Relaxed structures: amorphous SiO2/HfO2 with an oxide layer of 75% Cs and 25% Y

Each slab has the added oxide between SiO2 below and HfO2 above. Learned potentials melted, quenched and relaxed it. DFT then relaxed only its middle, for up to 12 steps.

A slab (Cs6Hf24O102Si24Y2), relaxed in r2SCAN:
158
Lattice="10.5 0 0 0 10.5 0 0 0 30" pbc="T T F"
O 2.121 7.28 5.14
O 0.8 4.905 5.156
O 3.674 9.359 5.445
O 4.831 1.484 5.549
O 0.813 2.128 5.501
O 10.127 7.461 5.511
O 3.021 3.514 5.617
Si 0.868 6.426 5.723
O 6.137 9.443 5.78
Si 1.425 3.586 5.904
O 0.05 10.174 5.914
Si 4.831 10.38 6.024
Si 3.241 7.932 6.112
Si 4.372 2.923 6.305
O 5.405 4.219 6.29
O 4.287 6.705 6.296
O 6.742 6.724 6.532
Si 9.913 8.779 6.464
Si 0.687 0.964 6.651
O 8.355 8.876 6.694
Si 6.857 8.357 6.776
Si 5.452 5.758 6.903
O 1.055 6.288 7.342
O 2.126 0.716 7.394
O 1.073 3.748 7.48
O 2.691 8.242 7.629
O 4.603 10.493 7.616
O 4.023 2.496 7.848
O 10.264 1.556 7.875
O 0.096 8.623 7.927
Si 3.498 0.993 8.246
Si 1.317 7.613 8.232
O 6.269 8.581 8.262
O 5.309 5.519 8.51
Si 0.381 2.865 8.634
Cs 8.771 6.183 8.758
O 9.655 3.566 9.477
O 7.089 0.4 9.556
Si 6.657 9.327 9.646
O 1.547 2.651 9.724
O 3.479 0.644 9.798
O 1.337 7.16 9.758
Si 5.093 5.701 10.125
O 3.855 6.706 10.315
O 7.944 8.577 10.274
O 5.284 9.238 10.505
O 6.528 6.255 10.643
Si 2.504 7.406 10.883
O 2.704 8.994 10.896
Si 3.927 10.01 10.895
Si 7.089 1.044 11.075
Si 9.215 3.439 11.092
O 4.857 4.394 11.066
O 5.597 1.667 11.206
O 8.101 2.293 11.216
Si 1.597 3.126 11.297
O 1.937 4.676 11.52
O 8.613 4.905 11.528
O 0.062 2.936 11.841
O 2.787 2.269 11.933
Si 8.412 8.886 11.864
Si 7.408 5.959 12.012
O 7.427 10.295 12.088
Si 4.31 1.785 12.225
O 9.874 9.149 12.239
O 4.039 0.178 12.384
O 2.109 7.015 12.372
O 7.837 7.422 12.543
Si 5.006 4.428 12.742
O 6.433 5.157 13.034
Si 2.181 5.479 12.967
O 4.898 2.886 13.254
O 3.794 5.303 13.304
O 1.22 5.18 14.127
Cs 1.573 9.483 14.327
Cs 6.438 0.933 15.244
Cs 4.886 7.378 15.511
O 3.923 10.372 15.651
O 5.796 3.684 15.91
O 9.164 4.176 16.054
O 2.478 2.864 16.173
Y 0.977 4.503 16.305
Cs 8.741 8.086 16.557
Hf 4.15 3.491 16.991
Hf 7.502 4.18 17.029
O 3.157 5.352 16.972
Cs 10.056 1.358 17.112
O 6.667 6.073 17.312
O 0.595 6.481 17.317
O 2.833 8.463 17.382
Hf 3.481 10.393 17.511
O 4.7 1.663 17.891
O 7.512 2.362 17.988
Hf 2.568 6.749 18.264
O 1.699 0.31 18.4
O 0.687 4.048 18.457
O 5.084 9.732 18.616
O 8.023 10.179 18.661
O 4.952 4.266 18.756
Hf 6.406 0.847 18.947
O 8.242 4.878 18.867
Hf 10.14 5.916 19.067
Hf 6.185 5.972 19.289
O 9.235 7.644 19.255
O 4.346 7.047 19.376
O 1.443 6.251 19.82
O 6.7 7.653 20.233
Hf 1.395 0.555 20.309
O 0.097 2.142 20.29
O 2.816 2.217 20.263
Y 8.393 3.219 20.346
Hf 8.377 9.044 20.311
O 6.33 2.126 20.424
Hf 1.38 3.802 20.354
Hf 4.881 8.763 20.412
Hf 4.613 3.266 20.495
O 3.164 9.939 20.826
O 10.121 10.034 20.846
O 6.501 10.073 20.831
O 3.19 4.663 20.922
O 6.437 4.726 20.871
O 10.049 4.754 20.862
O 1.34 3.52 22.523
O 4.837 3.522 22.525
O 8.338 3.516 22.527
O 1.339 8.768 22.539
O 4.837 8.769 22.539
O 8.338 8.765 22.538
O 1.339 0.794 22.727
O 4.842 0.794 22.729
O 8.339 0.789 22.732
O 1.338 6.046 22.724
O 4.844 6.046 22.729
O 8.341 6.044 22.725
Hf 3.09 4.934 23.009
Hf 6.592 4.932 23.012
Hf 10.09 4.932 23.009
Hf 3.09 10.181 23.023
Hf 6.588 10.18 23.025
Hf 10.091 10.18 23.023
Hf 1.341 2.271 24.108
Hf 4.84 2.27 24.11
Hf 8.341 2.265 24.111
Hf 1.34 7.513 24.118
Hf 4.842 7.515 24.12
Hf 8.341 7.512 24.118
O 3.09 1.123 24.539
O 6.59 1.121 24.544
O 10.09 1.122 24.541
O 3.086 3.562 24.48
O 6.586 3.559 24.482
O 10.092 3.561 24.48
O 3.09 6.367 24.538
O 6.595 6.366 24.543
O 10.089 6.366 24.54
O 3.088 8.807 24.494
O 6.585 8.806 24.496
O 10.09 8.807 24.494

A slab (Cs6Hf24O102Si24Y2), relaxed in r2SCAN:
158
Lattice="10.5 0 0 0 10.5 0 0 0 30" pbc="T T F"
O 8.537 1.519 5.144
O 7.318 6.586 5.246
O 7.627 9.33 5.18
O 8.149 4.062 5.419
O 9.685 7.836 5.376
O 0.241 3.421 5.487
O 1.026 5.926 5.65
Si 9.214 2.897 5.803
O 5.529 4.662 5.791
Si 8.112 7.9 5.81
Si 7.677 0.293 5.875
O 2.837 4.144 6.038
Si 7.079 5.138 5.98
Si 0.442 7.311 6.229
O 6.146 0.677 6.308
Si 1.261 4.443 6.288
O 1.574 8.473 6.495
Si 4.309 4.074 6.716
O 4.557 2.524 7.029
O 8.451 0.153 7.292
O 9.367 2.627 7.401
O 7.882 7.853 7.431
Si 5.653 1.527 7.627
O 7.405 5.312 7.572
O 10.353 6.924 7.679
O 3.285 7.091 7.792
O 0.984 4.418 7.907
Si 2.449 8.462 7.878
Si 8.473 1.536 8.161
O 7.002 2.208 8.23
O 4.376 4.827 8.151
O 3.362 9.729 8.226
Si 7.291 6.694 8.42
O 5.745 7.101 8.569
Si 4.351 6.326 8.727
O 5.114 0.796 8.98
O 1.458 8.268 9.102
Si 0.349 7.095 9.253
Si 1.256 4.22 9.468
Si 3.811 0.009 9.551
O 8.916 1.109 9.633
O 8.056 6.673 9.807
O 2.711 1.083 10.021
O 2.728 3.761 10.046
O 0.793 5.694 9.971
O 0.552 2.911 10.177
O 3.835 6.727 10.269
O 10.157 7.798 10.547
O 4.189 9.434 10.701
Si 2.052 2.373 10.787
O 8.189 9.292 10.8
Si 8.964 0.236 11.024
Si 7.847 7.725 11.075
O 0.084 10.314 11.2
Si 3.643 8.005 11.348
O 6.341 7.697 11.566
O 2.039 8.369 11.598
Si 0.502 8.796 11.551
Cs 5.77 2.323 11.749
O 8.37 1.046 12.23
O 2.165 2.316 12.338
O 8.577 6.844 12.303
O 4.086 7.639 12.842
Cs 9.465 3.534 12.951
O 10.411 8.54 13.07
Cs 2.437 5.101 13.319
Y 6.036 7.179 13.616
Si 9.384 7.397 13.583
O 6.228 5.054 13.702
O 10.167 6.292 14.475
O 8.215 7.838 14.644
Cs 1.342 0.747 14.655
Si 6.05 4.15 15.008
O 4.541 3.591 15.073
O 7.137 2.98 15.203
O 1.963 3.302 15.598
O 5.326 7.396 15.875
Cs 6.937 10.322 15.983
Si 3.381 3.323 16.261
Hf 9.204 6.71 16.266
O 6.423 5.079 16.398
O 3.864 1.94 17.024
Si 6.153 6.623 16.993
Cs 2.678 7.846 17.019
Y 7.791 3.308 17.261
O 3.662 4.631 17.259
O 9.345 4.955 17.286
O 7.585 7.298 17.252
O 10.148 8.018 17.253
O 8.896 1.517 17.444
O 5.658 6.386 18.579
O 2.442 10.37 18.552
O 6.047 3.118 18.738
Hf 3.933 1.078 18.843
O 5.516 10.345 18.78
O 0.597 2.978 19.009
Hf 4.53 4.573 19.007
O 0.684 6.497 19.047
Hf 9.656 1.405 19.222
Hf 10.056 4.786 19.238
O 10.35 9.998 19.215
Hf 9.683 8.077 19.256
O 3.454 2.993 19.513
O 8.588 3.383 19.576
O 7.814 8.57 19.826
O 8.661 6.186 19.913
O 7.974 1.012 20.285
O 3.284 5.429 20.264
Hf 6.778 6.721 20.431
O 2.787 8.36 20.395
Hf 1.646 9.986 20.403
Hf 6.516 10.03 20.428
Hf 6.884 2.821 20.546
Hf 1.808 2.835 20.639
Hf 1.874 6.681 20.671
O 2.863 1.044 20.753
O 5.973 4.794 20.849
O 5.554 1.346 21.018
O 0.365 1.353 21.039
O 0.591 4.707 21.043
O 0.255 8.218 21.03
O 5.631 8.251 21.059
O 1.568 3.026 22.687
O 6.815 3.03 22.667
O 1.566 6.53 22.69
O 6.813 6.535 22.669
O 1.567 10.033 22.689
O 6.813 10.041 22.665
O 4.286 3.033 22.871
O 9.54 3.027 22.875
O 4.284 6.534 22.867
O 9.541 6.531 22.877
O 4.284 10.034 22.869
O 9.54 10.03 22.873
Hf 5.403 1.284 23.149
Hf 5.401 8.285 23.148
Hf 0.158 1.279 23.169
Hf 0.155 4.779 23.172
Hf 5.402 4.784 23.15
Hf 0.156 8.282 23.172
Hf 2.822 3.03 24.269
Hf 8.063 3.029 24.256
Hf 2.822 6.532 24.27
Hf 8.063 6.532 24.256
Hf 2.822 10.032 24.27
Hf 8.064 10.033 24.254
O 1.527 1.283 24.646
O 6.771 1.288 24.626
O 1.525 4.781 24.646
O 6.77 4.786 24.623
O 1.527 8.283 24.647
O 6.771 8.291 24.619
O 3.971 1.28 24.687
O 9.213 1.278 24.688
O 3.97 4.783 24.684
O 9.209 4.779 24.687
O 3.971 8.281 24.686
O 9.211 8.282 24.689

A slab (Cs6Hf24O102Si24Y2), relaxed in r2SCAN:
158
Lattice="10.5 0 0 0 10.5 0 0 0 30" pbc="T T F"
O 0.289 7.352 5.389
O 8.168 8.371 5.387
O 7.539 0.433 5.547
O 5.524 9.154 5.519
O 8.546 5.795 5.597
O 2.95 8.216 5.594
O 7.878 3.098 5.923
Si 9.219 7.242 5.922
Si 7.068 9.426 5.989
O 3.415 0.221 6.249
Si 4.06 9.236 6.248
O 9.895 1.526 6.316
O 10.325 4.081 6.294
Si 1.636 7.568 6.315
Si 8.265 1.59 6.424
O 1.94 2.366 6.442
Si 8.732 4.411 6.415
Si 0.412 2.685 6.859
O 2.099 6.208 7.088
Si 2.875 1.327 7.293
O 9.375 7.399 7.539
O 1.203 8.597 7.505
O 7.112 9.356 7.621
O 4.313 8.902 7.799
O 4.19 2.051 7.939
O 7.849 1.303 8.003
O 8.316 4.594 7.959
Si 10.303 8.498 8.302
O 9.588 9.929 8.253
O 6.464 6.709 8.441
O 1.874 0.763 8.483
O 0.317 2.795 8.488
O 5.764 4.244 8.488
O 3.12 4.274 8.513
Si 2.657 5.803 8.563
Si 8.041 10.284 8.588
Si 5.148 7.731 8.734
Si 4.426 3.384 8.842
Si 7.022 5.164 8.793
O 3.954 6.67 9.018
Si 1.042 1.804 9.509
O 1.515 5.983 9.661
O 0.065 8.134 9.839
O 5.55 8.437 10.148
O 7.643 9.975 10.124
O 4.631 2.93 10.346
O 7.36 4.817 10.337
O 10.45 1.158 10.499
O 2.019 2.688 10.464
Si 0.718 6.919 10.725
Si 6.875 8.856 11.038
O 9.936 6.061 11.279
O 7.744 7.534 11.376
O 8.652 2.788 11.683
Si 7.556 3.975 11.724
Si 4.835 2.557 11.887
O 1.575 7.481 11.939
Si 9.885 1.69 11.992
Si 1.956 3.333 11.982
O 5.125 0.991 12.065
Cs 4.388 6.239 12.13
O 6.099 3.495 12.31
O 1.887 4.865 12.325
Si 8.731 6.569 12.262
Cs 2.196 10.129 12.26
O 6.379 9.358 12.488
O 0.645 2.606 12.61
O 3.415 2.843 12.633
O 7.944 5.197 12.734
O 9.749 0.477 12.945
Si 6.003 0.276 13.274
O 9.379 7.158 13.583
Y 0.89 6.228 13.809
O 7.121 1.132 13.901
O 4.941 10.324 14.478
Cs 8.805 9.539 15.151
O 2.075 7.223 15.324
Cs 1.69 2.038 15.386
Cs 8.417 3.123 15.402
Cs 5.855 7.268 15.416
O 0.687 4.836 15.508
O 4.858 2.233 15.769
Si 5.104 0.636 15.937
O 3.745 5.093 15.974
O 3.746 0.069 16.73
O 6.401 0.133 16.769
Hf 1.988 5.491 16.784
Y 2.232 8.815 16.786
O 0.603 10.109 16.828
O 6.476 4.703 16.863
Hf 4.734 3.812 17.1
O 2.53 3.958 18.092
O 1.729 7.049 18.055
O 5.597 7.275 18.224
O 8.542 6.736 18.312
O 8.718 9.574 18.268
O 8.815 1.609 18.399
O 5.215 2.026 18.357
O 1.686 1.491 18.459
Hf 10.428 0.223 18.591
Hf 6.875 5.744 18.589
Hf 7.098 0.212 18.737
Hf 3.588 0.632 18.742
O 4.963 4.605 19.041
O 2.56 9.433 18.964
O 5.13 10.025 19.286
O 10.491 4.003 19.496
O 7.363 4.072 19.738
Hf 1.654 3.002 19.758
Hf 8.865 8.027 19.798
Hf 1.705 7.824 19.948
O 0.12 9.224 19.875
Hf 8.956 2.886 19.974
Hf 5.393 8.137 19.98
Hf 5.548 3.04 20.051
O 7.213 9.239 20.148
O 0.09 1.577 20.432
O 7.07 1.585 20.398
O 3.574 1.961 20.374
O 0.035 6.811 20.485
O 6.969 6.77 20.458
O 3.585 7.149 20.463
O 1.824 2.834 22.094
O 5.32 2.831 22.093
O 8.823 2.829 22.093
O 1.816 8.082 22.089
O 5.323 8.08 22.091
O 8.825 8.079 22.091
O 1.823 0.308 22.285
O 5.322 0.304 22.283
O 8.823 0.304 22.282
O 1.821 5.556 22.284
O 5.323 5.554 22.284
O 8.823 5.551 22.28
Hf 0.073 1.424 22.576
Hf 3.573 1.425 22.577
Hf 7.073 1.422 22.575
Hf 0.071 6.674 22.573
Hf 3.572 6.672 22.572
Hf 7.074 6.671 22.573
Hf 1.822 4.089 23.677
Hf 5.322 4.087 23.676
Hf 8.823 4.087 23.675
Hf 1.821 9.336 23.673
Hf 5.322 9.337 23.672
Hf 8.823 9.336 23.674
O 0.073 2.796 24.048
O 3.573 2.797 24.049
O 7.072 2.795 24.045
O 0.072 8.045 24.047
O 3.568 8.047 24.04
O 7.074 8.045 24.043
O 0.07 5.238 24.102
O 3.572 5.239 24.102
O 7.074 5.237 24.103
O 0.071 10.487 24.103
O 3.573 10.487 24.102
O 7.072 10.486 24.102

A slab (Cs6Hf24O102Si24Y2), relaxed in r2SCAN:
158
Lattice="10.5 0 0 0 10.5 0 0 0 30" pbc="T T F"
O 8.62 4.161 5.175
O 0.747 5.16 5.333
O 5.714 4.137 5.368
O 2.702 7.331 5.461
O 5.277 7.773 5.647
O 3.892 2.138 5.795
Si 7.195 4.681 5.846
O 7.341 6.293 5.785
Si 10.064 4.243 5.995
O 3.81 9.864 5.973
O 3.202 4.806 6.084
Si 2.022 5.938 6.05
Si 4.367 3.67 6.218
Si 3.845 8.242 6.215
O 0.061 2.708 6.344
O 7.486 8.92 6.433
Si 6.628 7.547 6.501
O 9.301 0.423 6.614
Si 3.911 0.792 6.753
O 9.757 8.275 7.347
Si 8.727 9.537 7.265
O 7.202 4.192 7.384
O 9.688 4.899 7.446
O 1.394 6.51 7.433
Si 9.943 1.676 7.468
O 5.21 1.019 7.749
O 2.667 0.768 7.764
O 4.679 3.568 7.807
O 3.847 7.892 7.819
O 6.277 7.185 8.068
Si 0.535 7.675 8.153
Si 8.517 4.153 8.303
O 8.979 2.593 8.42
O 1.433 8.998 8.397
O 0.371 0.977 8.6
Si 5.148 2.332 8.736
O 8.257 10.079 8.715
Si 1.675 0.043 8.801
Si 4.896 7.31 8.926
O 6.588 2.42 9.484
O 8.178 5.102 9.509
O 4.62 5.725 9.45
O 0.038 6.991 9.524
O 4.079 2.881 9.887
O 4.966 8.139 10.298
O 2.099 0.366 10.352
Si 4.031 4.51 10.438
Si 8.348 9.927 10.352
O 8.338 0.981 10.893
Si 7.271 2.214 10.939
O 9.603 8.982 10.868
O 2.667 5.088 10.982
Si 7.868 5.303 11.049
Si 10.158 7.44 11.034
O 7.139 9.104 11.015
O 1.049 2.829 11.192
O 6.703 6.377 11.342
O 7.801 3.704 11.544
Si 6.102 7.948 11.505
Si 1.857 1.525 11.578
O 9.203 6.099 11.582
O 4.903 4.101 11.82
O 6.117 1.709 11.964
Y 0.856 4.825 11.988
O 0.802 7.197 12.076
O 3.379 1.812 12.222
Si 4.781 2.588 12.506
Cs 2.837 8.907 12.512
O 1.083 0.733 12.76
O 5.596 8.126 12.973
O 9.209 0.7 14.011
O 5.182 2.665 14.046
O 0.649 4.537 14.089
Si 0.318 0.688 14.241
Cs 5.698 5.58 14.353
Y 7.301 1.68 14.475
Cs 8.966 8.266 14.478
O 8.828 3.371 14.998
O 0.923 9.928 15.009
O 0.701 2.101 15.07
Si 10.466 3.558 15.153
Cs 4.399 9.172 15.746
O 6.774 0.096 15.853
O 8.029 5.895 16.196
O 6.752 2.604 16.419
Cs 3.607 2.961 16.465
O 10.477 4.17 16.704
Hf 8.156 3.962 16.92
Hf 7.013 0.864 17.626
Cs 0.972 9.104 17.688
O 5.987 8.006 17.832
Hf 7.417 6.697 17.888
O 6.434 4.86 17.952
O 8.53 2.331 18.148
O 8.502 10.151 18.084
O 2.053 6.011 18.458
O 1.69 2.958 18.639
O 9.09 7.561 18.57
Hf 0.625 4.642 18.653
O 5.496 10.436 18.827
O 9.039 4.777 18.902
O 5.184 2.804 19.16
O 4.508 6.45 19.428
Hf 5.551 4.737 19.76
Hf 5.467 8.221 19.774
O 7.02 6.506 19.982
Hf 8.78 10.092 19.987
O 10.236 1.035 20.091
Hf 8.745 2.829 20.051
O 7.433 1.184 20.237
Hf 5.221 1.284 20.299
Hf 1.517 1.914 20.261
Hf 2.656 6.449 20.329
O 3.271 1.016 20.395
O 0.512 6.053 20.36
Hf 9.22 6.851 20.372
O 0.14 3.541 20.616
O 3.564 8.465 20.55
O 10.191 8.761 20.649
O 7.137 3.858 20.717
O 3.528 4.553 20.696
O 7.144 9.034 20.686
O 1.825 2.408 22.273
O 5.324 2.413 22.271
O 8.832 2.407 22.273
O 1.828 7.657 22.281
O 5.327 7.661 22.279
O 8.836 7.656 22.282
O 1.827 4.935 22.474
O 5.328 4.939 22.466
O 8.829 4.936 22.471
O 1.824 10.185 22.476
O 5.326 10.187 22.471
O 8.828 10.183 22.475
Hf 0.078 3.822 22.759
Hf 3.577 3.825 22.755
Hf 7.077 3.826 22.754
Hf 0.078 9.071 22.767
Hf 3.574 9.073 22.763
Hf 7.076 9.074 22.763
Hf 1.825 1.162 23.861
Hf 5.325 1.163 23.855
Hf 8.826 1.16 23.859
Hf 1.828 6.408 23.865
Hf 5.329 6.409 23.861
Hf 8.831 6.407 23.864
O 0.075 2.456 24.235
O 3.575 2.457 24.23
O 7.074 2.456 24.225
O 0.081 7.703 24.244
O 3.576 7.705 24.237
O 7.079 7.705 24.235
O 0.074 0.014 24.289
O 3.576 0.017 24.285
O 7.074 0.016 24.283
O 0.077 5.261 24.287
O 3.581 5.262 24.283
O 7.078 5.263 24.282

A slab (Cs6Hf24O102Si24Y2), relaxed in r2SCAN:
158
Lattice="10.5 0 0 0 10.5 0 0 0 30" pbc="T T F"
O 6.755 5.609 5.266
O 3.919 6.022 5.257
O 9.316 6.219 5.274
O 10.026 8.776 5.273
O 8.464 3.611 5.441
O 1.366 6.71 5.439
O 8.96 0.891 5.655
Si 8.218 5.173 5.84
Si 10.4 7.28 5.841
Si 5.292 5.45 5.94
O 2.693 2.35 5.954
O 5.055 3.831 6.008
O 0.951 0.298 6.121
Si 9.948 10.167 6.123
Si 2.692 6.386 6.291
Si 8.991 2.382 6.36
O 4.995 1.237 6.648
Si 4.161 2.634 6.625
O 0.071 2.704 6.632
Si 1.38 1.749 6.719
O 3.12 7.67 7.185
O 5.401 6.365 7.307
O 5.299 9.043 7.259
O 2.547 5.173 7.384
O 8.339 5.241 7.459
O 10.437 7.407 7.472
O 9.418 9.768 7.622
O 8.08 2.36 7.714
Si 5.199 0.071 7.774
Si 4.609 7.704 7.842
O 3.86 3.095 8.147
O 1.715 1.569 8.282
O 6.625 0.3 8.482
Si 9.597 8.398 8.471
Si 3.162 4.442 8.712
O 8.208 7.57 8.741
O 3.906 0.121 8.752
Si 8.342 5.941 8.9
Si 7.496 1.563 8.997
Si 2.663 0.901 9.399
O 4.33 5.176 9.549
O 4.493 7.722 9.485
O 7.107 5.317 9.732
O 1.925 4.372 9.78
O 8.74 1.179 9.938
O 6.432 2.378 9.946
O 9.652 5.71 9.861
O 10.326 8.729 9.863
O 3.194 2.101 10.343
O 1.988 10.353 10.388
Si 4.307 6.483 10.52
Si 2.016 4.859 11.316
Si 6.81 5.331 11.321
O 2.922 6.224 11.383
Si 9.688 5.923 11.483
O 5.597 6.415 11.518
Si 10.155 8.916 11.475
Si 8.927 1.065 11.563
Si 6.274 2.423 11.566
O 8.928 9.924 11.806
Si 3.294 2.196 11.928
O 6.26 3.981 11.956
O 0.527 5.082 11.98
O 9.853 7.421 12.023
Si 2.314 10.029 11.98
O 10.155 1.819 12.146
O 8.217 5.596 12.065
O 7.452 1.519 12.191
O 4.868 1.96 12.264
O 2.649 3.686 12.299
O 3.516 9.143 12.373
O 0.887 9.374 12.376
O 2.427 1.072 12.673
Cs 6.231 9.002 13.162
Y 0.467 3.093 13.866
O 9.171 3.812 14.286
Cs 2.233 7.365 14.674
Cs 4.702 4.093 15.029
Cs 3.863 0.402 15.302
Cs 8.922 7.986 15.326
Cs 8.648 0.916 15.443
O 1.41 2.663 15.671
O 1.235 9.562 15.793
O 6.703 5.933 16.052
O 6.529 9.643 16.11
Y 8.503 4.581 16.165
O 10.45 5.931 16.247
O 6.955 2.903 16.401
O 2.493 0.881 17.637
Hf 1.234 2.589 17.686
O 9.91 3.746 17.722
O 2.181 7.713 17.715
O 4.804 7.861 17.739
Hf 1.203 9.648 17.679
O 10.382 0.883 17.807
O 4.809 4.37 17.831
O 2.033 4.527 17.793
Hf 5.995 6.158 17.896
O 10.172 8.149 17.889
O 5.295 0.925 18.011
Hf 0.854 6.219 17.97
Hf 6.18 9.437 17.981
Hf 6.201 2.806 18.213
O 7.392 4.744 18.478
O 7.301 7.587 18.475
O 7.938 9.947 18.898
O 7.828 2.355 19.311
Hf 3.685 0.863 19.365
O 2.506 2.615 19.403
Hf 9.018 4.116 19.45
Hf 3.451 4.44 19.423
Hf 3.515 7.844 19.395
Hf 8.973 8.115 19.411
O 2.523 9.627 19.429
Hf 9.242 0.88 19.459
O 9.911 6.085 19.603
O 2.342 6.155 19.72
O 4.958 6.129 19.833
O 4.971 2.7 19.928
O 5.025 9.558 19.862
O 10.343 2.603 19.953
O 10.26 9.657 19.971
O 3.82 0.871 21.547
O 9.071 0.876 21.545
O 3.824 4.372 21.548
O 9.074 4.377 21.547
O 9.078 7.869 21.548
O 3.826 7.877 21.55
O 1.095 0.871 21.741
O 6.345 0.872 21.744
O 1.099 4.372 21.743
O 6.349 4.373 21.742
O 1.104 7.871 21.741
O 6.351 7.87 21.743
Hf 5.231 2.623 22.031
Hf 10.481 2.622 22.028
Hf 5.235 6.121 22.032
Hf 10.483 6.122 22.032
Hf 5.232 9.62 22.032
Hf 10.484 9.62 22.028
Hf 2.567 0.87 23.13
Hf 7.816 0.872 23.129
Hf 2.567 4.369 23.131
Hf 7.818 4.372 23.131
Hf 2.57 7.87 23.133
Hf 7.82 7.871 23.132
O 3.858 2.621 23.5
O 9.108 2.624 23.497
O 3.861 6.119 23.501
O 9.112 6.121 23.503
O 3.861 9.622 23.505
O 9.11 9.624 23.496
O 1.417 2.619 23.558
O 6.668 2.623 23.559
O 1.42 6.122 23.561
O 6.671 6.121 23.561
O 1.419 9.62 23.557
O 6.67 9.62 23.558

A slab (Cs6Hf24O102Si24Y2), relaxed in r2SCAN:
158
Lattice="10.5 0 0 0 10.5 0 0 0 30" pbc="T T F"
O 10.09 9.16 5.091
O 9.346 1.275 5.176
O 10.116 6.56 5.161
O 9.196 4.045 5.307
O 2.081 8.043 5.401
Si 0.441 7.893 5.673
O 7.469 5.895 5.841
Si 9.2 10.285 5.867
Si 9.087 5.543 5.952
O 4.703 9.292 5.991
O 7.614 9.796 5.964
Si 9.341 2.633 6.096
O 4.55 5.86 6.148
O 5.853 1.203 6.158
Si 3.198 8.731 6.473
Si 6.062 10.117 6.503
O 5.995 3.833 6.619
Si 6.083 5.442 6.615
O 0.166 2.857 6.998
Si 6.465 2.39 7.101
O 8.076 2.392 7.076
O 2.293 9.936 7.067
Si 3.392 6.002 7.349
O 0.282 7.858 7.314
O 10.027 10.475 7.272
O 1.754 5.787 7.416
O 9.614 5.577 7.529
O 3.493 7.612 7.626
Si 1.002 10.329 7.967
O 6.267 6.156 8.058
Si 0.398 6.431 8.125
O 6.15 9.936 8.119
O 3.85 4.76 8.319
O 1.461 1.271 8.548
Si 0.568 2.601 8.54
O 6.029 2.026 8.618
O 1.434 3.778 9.167
Si 6.303 0.587 9.327
O 9.633 2.482 9.287
O 0.859 9.423 9.331
Si 2.952 4.188 9.544
Si 6.784 6.015 9.597
O 0.465 6.314 9.679
O 3.714 2.84 9.897
O 7.801 0.628 10.031
O 8.383 5.899 10.019
O 5.054 0.544 10.421
O 6.067 4.756 10.364
O 6.739 7.517 10.35
Si 8.867 1.833 10.543
O 2.753 5.345 10.665
Si 0.563 8.827 10.798
O 9.492 8.303 10.899
Si 4.124 1.796 11.028
Si 8.277 7.223 11.015
Si 1.323 6.075 11.08
O 7.834 2.878 11.248
O 1.64 7.689 11.264
O 10.143 1.495 11.52
Si 6.478 3.726 11.594
O 2.712 1.267 11.667
O 5.225 2.678 11.921
Cs 4.349 8.474 12.02
O 0.883 9.887 11.968
Si 1.101 0.977 12.27
O 0.574 5.49 12.303
O 8.049 6.913 12.572
O 6.832 4.557 12.921
Si 6.977 6.104 13.615
O 5.566 6.759 13.698
O 1.095 1.383 13.769
Cs 9.702 3.599 13.974
Cs 10.345 7.701 14.206
O 7.841 5.923 14.957
Cs 4.605 4.004 15.127
Cs 1.38 0.482 16.51
Cs 5.478 0.357 16.715
O 10.171 4.82 16.696
O 3.513 6.054 16.669
Y 8.25 5.633 17.074
O 6.809 3.903 17.347
Y 1.256 6.039 17.3
O 10.153 7.637 17.336
O 5.87 7.771 17.342
Si 4.308 7.238 17.419
O 3.462 2.319 17.534
O 3.213 8.463 17.488
O 8.127 7.072 19.004
O 1.068 1.928 19.143
O 1.308 4.514 19.097
O 4.383 6.865 19.062
O 8.171 9.603 19.109
O 8.415 1.993 19.166
Hf 2.925 3.073 19.158
Hf 6.721 3.364 19.202
O 1.343 7.115 19.215
Hf 9.963 8.278 19.212
O 1.183 9.638 19.234
O 8.469 4.555 19.253
Hf 6.508 8.319 19.343
O 4.763 9.533 19.347
O 4.742 4.114 19.366
Hf 2.903 8.422 19.583
Hf 10.028 3.129 19.655
O 6.173 1.574 20.115
O 3.156 1.593 20.534
Hf 8.267 0.48 20.636
Hf 1.189 0.539 20.696
Hf 4.655 5.627 20.735
Hf 4.764 0.389 20.809
Hf 1.305 5.785 20.789
Hf 8.212 5.877 20.759
O 6.372 6.943 20.81
O 9.965 6.944 20.805
O 9.982 1.711 21.099
O 6.594 4.419 21.131
O 3.01 6.959 21.09
O 9.923 9.71 21.099
O 2.93 4.411 21.207
O 10.079 4.427 21.232
O 2.921 9.695 21.228
O 6.584 9.698 21.201
O 1.242 0.331 22.861
O 4.753 0.325 22.866
O 8.253 0.33 22.863
O 1.237 5.578 22.859
O 4.752 5.575 22.86
O 8.241 5.581 22.862
O 1.247 8.305 23.048
O 4.745 3.049 23.05
O 1.242 3.055 23.052
O 8.242 3.054 23.054
O 4.75 8.302 23.053
O 8.248 8.303 23.059
Hf 2.994 4.168 23.34
Hf 6.494 4.172 23.345
Hf 9.991 4.173 23.343
Hf 2.998 9.421 23.345
Hf 6.501 9.421 23.348
Hf 9.998 9.425 23.346
Hf 1.243 1.588 24.444
Hf 4.746 1.587 24.445
Hf 8.245 1.587 24.445
Hf 1.244 6.838 24.439
Hf 4.747 6.835 24.442
Hf 8.247 6.835 24.446
O 2.995 0.296 24.812
O 6.502 0.297 24.817
O 9.998 0.297 24.819
O 2.994 5.545 24.804
O 6.496 5.545 24.818
O 9.992 5.547 24.814
O 2.994 2.737 24.87
O 6.491 2.738 24.874
O 9.993 2.739 24.872
O 2.995 7.985 24.87
O 6.495 7.987 24.875
O 10.001 7.988 24.872
